Computed properties of Cs2CdCl2Br2 (I4/mmm)

Cs2CdCl2Br2 was modelled from Rb2CdCl2Br2 (I4/mmm; itself a constructed crystal) by replacing Rb by Cs.

We optimised the atoms and lattice with plane-wave r2SCAN, keeping the symmetry. For comparison we relaxed it with the hybrid HSE06, PBEsol and the machine-learned potential PET-OMat-S+D3(BJ).

Computing times, on virtual CPUs of a shared Intel Xeon server
Method | k-points | One run
r2SCAN | 5×5×5 | 64 s on 1 CPU
PBEsol | 5×5×5 | 42 s on 1 CPU
r2SCAN+D3(BJ)-ATM | 5×5×5 | 75 s on 1 CPU
PBE0 | 3×3×3 | 79 s on 1 CPU
HSE06 | 3×3×3 | 64 s on 1 CPU
PET-OMat-S+D3(BJ) | n/a | under 1 s on 1 CPU
One run is the wall time to compute the 7-atom cell from scratch, at fixed geometry with those k-points, plus any analysis of its bands, orbitals and charges, which differs between methods. Semilocal runs correct the energies, forces and stresses of PBE0 and HSE06 for a coarse k-mesh, and a single run's time leaves them out.

The formation energy's elemental references include the Br2 molecule. The HSE06 k-mesh is coarse, which can put its gap about 0.05 eV off.

The crystal is tetragonal (I4/mmm). Its primitive cell in extended XYZ format, in Å:
7
Lattice="0 -5.3472 0 -5.3472 0 0 2.6736 -2.6736 -8.8145" pbc="T T T"
Cl 0 -2.674 0
Cl -2.674 0 0
Br -2.674 -2.674 -6.079
Br 0 -5.347 -2.735
Cs -2.674 -2.674 -2.403
Cs 0 -5.347 -6.411
Cd 0 0 0

Cd has 2 Br at 2.74 and 4 Cl at 2.67 Å.

At 0 K, r2SCAN finds no imaginary vibration at the zone centre.

Property | r2SCAN | HSE06 | PBEsol | PET-OMat-S+D3(BJ)
Band gap (eV) | 3.41 | 4.02 | 2.83 | n/a
Formation energy (eV/atom) | −1.872 | −1.714 | −1.646 | −1.808
Volume per atom (Å³) | 36.00 | 36.73 | 34.64 | 35.82
Mean static permittivity | 7.0 | n/a | 8.0 | n/a
Bulk modulus (GPa) | n/a | 16 | 18 | 18
Harmonic-mean electron mass (m_e) | 0.478 | 0.451 | 0.453 | n/a
Harmonic-mean hole mass (m_e) | n/a | 2.82 | n/a | n/a
Mean electronic permittivity | 2.90 | n/a | 3.21 | n/a
Shear modulus (GPa) | n/a | 7 | 7 | 6
Debye temperature from elasticity (K) | n/a | 132 | 133 | 126

In r2SCAN the gap is indirect; the valence edge is mainly Br p.